Relaxed surfaces of NiFe4Au2 (I4/mmm)

Miller indices refer to the conventional cell with roughly a = 2.9 Å, c = 22.6 Å. A slab's termination, or an adsorbate's site, needn't be the most stable one. Unless it was free, the lattice is the bulk crystal's, which may come from another functional.

A (001) slab (4 Au, 8 Fe and 2 Ni atoms, net moment 25.5 μB), relaxed in r2SCAN:
14
Lattice="2.882 0 0 0 5.764 0 0 0 23.4394" pbc="T T F"
Au 2.87 0.013 7.128
Au 2.87 2.895 7.127
Fe 1.429 1.454 8.91
Fe 1.429 4.335 8.91
Fe 2.87 0.013 10.33
Fe 2.87 2.895 10.33
Ni 1.429 1.454 11.732
Ni 1.429 4.336 11.732
Fe 2.87 0.013 13.134
Fe 2.87 2.895 13.134
Fe 1.429 1.454 14.555
Fe 1.429 4.335 14.555
Au 2.87 0.013 16.336
Au 2.87 2.895 16.338

A (001) slab with F added as an adsorbate (12 Au, 1 F, 24 Fe and 6 Ni atoms, net moment 77.4 μB), relaxed in r2SCAN with the first 24 atoms held:
43
Lattice="2.882 5.764 0 -5.764 5.764 0 0 0 23.4394" pbc="T T F"
Au -0.012 0.013 5.878
Au -2.894 2.895 5.877
Au -0.012 2.895 5.877
Au -2.894 5.777 5.878
Au -0.012 5.777 5.878
Au -2.894 8.659 5.877
Fe -1.453 1.454 7.66
Fe -4.335 4.335 7.66
Fe -1.453 4.335 7.66
Fe 1.429 4.335 7.66
Fe -4.335 7.218 7.66
Fe -1.453 7.218 7.66
Fe -0.012 0.013 9.08
Fe -2.894 2.895 9.08
Fe -0.012 2.895 9.08
Fe -2.894 5.777 9.08
Fe -0.012 5.777 9.08
Fe -2.894 8.659 9.08
Ni -1.453 1.454 10.482
Ni -4.335 4.336 10.482
Ni -1.453 4.336 10.482
Ni 1.429 4.336 10.482
Ni -4.335 7.218 10.482
Ni -1.453 7.218 10.482
Fe -2.885 2.892 11.889
Fe -0.022 2.89 11.882
Fe -2.885 5.781 11.882
Fe -0.021 5.78 11.889
Fe 2.869 5.771 11.889
Fe -2.894 8.665 11.889
Fe -4.278 4.325 13.311
Fe -1.453 4.337 13.347
Fe 1.371 4.347 13.312
Fe -4.335 7.219 13.295
Fe -1.444 7.228 13.307
Fe 1.421 7.207 13.307
Au -0.002 2.829 15.105
Au -2.89 2.992 15.12
Au -0.018 5.68 15.121
Au -2.905 5.844 15.105
Au -2.905 8.68 15.069
Au -2.883 11.521 15.069
F -0.003 7.218 16.734

A (001) slab with F added as an adsorbate (12 Au, 1 F, 24 Fe and 6 Ni atoms, net moment 77.4 μB), relaxed in r2SCAN with the first 24 atoms held:
43
Lattice="2.882 5.764 0 -5.764 5.764 0 0 0 23.4394" pbc="T T F"
Au -0.012 0.013 5.878
Au -2.894 2.895 5.877
Au -0.012 2.895 5.877
Au -2.894 5.777 5.878
Au -0.012 5.777 5.878
Au -2.894 8.659 5.877
Fe -1.453 1.454 7.66
Fe -4.335 4.335 7.66
Fe -1.453 4.335 7.66
Fe 1.429 4.335 7.66
Fe -4.335 7.218 7.66
Fe -1.453 7.218 7.66
Fe -0.012 0.013 9.08
Fe -2.894 2.895 9.08
Fe -0.012 2.895 9.08
Fe -2.894 5.777 9.08
Fe -0.012 5.777 9.08
Fe -2.894 8.659 9.08
Ni -1.453 1.454 10.482
Ni -4.335 4.336 10.482
Ni -1.453 4.336 10.482
Ni 1.429 4.336 10.482
Ni -4.335 7.218 10.482
Ni -1.453 7.218 10.482
Fe -0.009 0.014 11.89
Fe -0.012 2.894 11.882
Fe -2.896 5.776 11.887
Fe -0.013 5.777 11.883
Fe -2.893 8.659 11.886
Fe -0.016 8.657 11.889
Fe -1.453 1.454 13.338
Fe -1.447 4.325 13.305
Fe 1.421 4.343 13.306
Fe -1.476 7.182 13.326
Fe -4.313 7.254 13.325
Fe -1.454 10.097 13.281
Au -0.044 0.063 15.067
Au -0.012 2.922 15.134
Au -0.013 5.748 15.132
Au -2.852 5.787 15.081
Au -2.935 8.65 15.086
Au 0.017 8.607 15.07
F -4.33 4.361 16.48

A (001) slab (12 Au, 24 Fe and 6 Ni atoms, net moment 77.5 μB), relaxed in r2SCAN with the first 24 atoms held:
42
Lattice="2.882 5.764 0 -5.764 5.764 0 0 0 23.4394" pbc="T T F"
Au -0.012 0.013 5.878
Au -2.894 2.895 5.877
Au -0.012 2.895 5.877
Au -2.894 5.777 5.878
Au -0.012 5.777 5.878
Au -2.894 8.659 5.877
Fe -1.453 1.454 7.66
Fe -4.335 4.335 7.66
Fe -1.453 4.335 7.66
Fe 1.429 4.335 7.66
Fe -4.335 7.218 7.66
Fe -1.453 7.218 7.66
Fe -0.012 0.013 9.08
Fe -2.894 2.895 9.08
Fe -0.012 2.895 9.08
Fe -2.894 5.777 9.08
Fe -0.012 5.777 9.08
Fe -2.894 8.659 9.08
Ni -1.453 1.454 10.482
Ni -4.335 4.336 10.482
Ni -1.453 4.336 10.482
Ni 1.429 4.336 10.482
Ni -4.335 7.218 10.482
Ni -1.453 7.218 10.482
Fe -0.013 0.012 11.886
Fe -2.894 2.895 11.885
Fe -0.013 2.895 11.886
Fe -2.894 5.777 11.886
Fe -0.013 5.776 11.885
Fe -2.894 8.659 11.886
Fe -4.334 4.336 13.313
Fe -1.453 4.336 13.315
Fe 1.427 4.336 13.313
Fe -4.335 7.218 13.312
Fe -1.45 7.217 13.314
Fe 1.426 7.219 13.314
Au -0.012 0.013 15.093
Au -2.894 2.894 15.102
Au -0.013 2.894 15.097
Au -2.894 5.777 15.096
Au -0.012 5.777 15.102
Au -2.894 8.659 15.093
